Relaxed surfaces of Al2Hf5N3 (R-3m)

Miller indices refer to the conventional cell with roughly a = 3.2 Å, c = 50.8 Å. A slab's termination, or an adsorbate's site, needn't be the most stable one. Unless it was free, the lattice is the bulk crystal's, which may come from another functional.

A (0001) slab with Al2Hf3N2 beyond the crystal's formula (Al4Hf8N5), relaxed in r2SCAN:
17
Lattice="3.1755 0 0 -1.5877 2.75 0 0 0 41.7364" pbc="T T F"
Al 0 0 7.527
Hf 1.588 0.917 9.742
N 0 1.833 11.114
Hf 0 0 12.405
N 1.588 0.917 13.671
Hf 0 1.833 15.025
Al 0 0 17.295
Hf 0 1.833 19.589
N 1.588 0.917 20.868
Hf 0 0 22.147
Al 0 1.833 24.441
Hf 0 0 26.712
N 1.588 0.917 28.065
Hf 0 1.833 29.331
N 0 0 30.623
Hf 1.588 0.917 31.995
Al 0 1.833 34.21

A (0001) slab with Hf beyond the crystal's formula (Al2Hf6N3), relaxed in r2SCAN:
11
Lattice="3.1755 0 0 -1.5877 2.75 0 0 0 31.9414" pbc="T T F"
Hf 0 0 7.568
N 1.588 0.917 8.834
Hf 0 1.833 10.097
Al 0 0 12.399
Hf 0 1.833 14.685
N 1.588 0.917 15.971
Hf 0 0 17.256
Al 0 1.833 19.542
Hf 0 0 21.844
N 1.588 0.917 23.107
Hf 0 1.833 24.373

A (0001) slab with Hf2N beyond the crystal's formula (Al2Hf7N4), relaxed in r2SCAN:
13
Lattice="3.1755 0 0 -1.5877 2.75 0 0 0 34.5002" pbc="T T F"
Hf 0 0 7.51
N 0 1.833 8.776
Hf 1.588 0.917 10.038
Al 0 0 12.346
Hf 1.588 0.917 14.607
N 0 1.833 15.97
Hf 0 0 17.25
N 1.588 0.917 18.53
Hf 0 1.833 19.893
Al 0 0 22.154
Hf 0 1.833 24.462
N 1.588 0.917 25.724
Hf 0 0 26.99

A (0001) slab with Al2Hf2N beyond the crystal's formula (Al4Hf7N4), relaxed in r2SCAN:
15
Lattice="3.1755 0 0 -1.5877 2.75 0 0 0 39.0877" pbc="T T F"
Al 0 0 7.527
Hf 0 1.833 9.794
N 1.588 0.917 11.078
Hf 0 0 12.361
Al 0 1.833 14.643
Hf 0 0 16.905
N 1.588 0.917 18.263
Hf 0 1.833 19.544
N 0 0 20.825
Hf 1.588 0.917 22.183
Al 0 1.833 24.445
Hf 1.588 0.917 26.726
N 0 0 28.01
Hf 0 1.833 29.294
Al 1.588 0.917 31.56
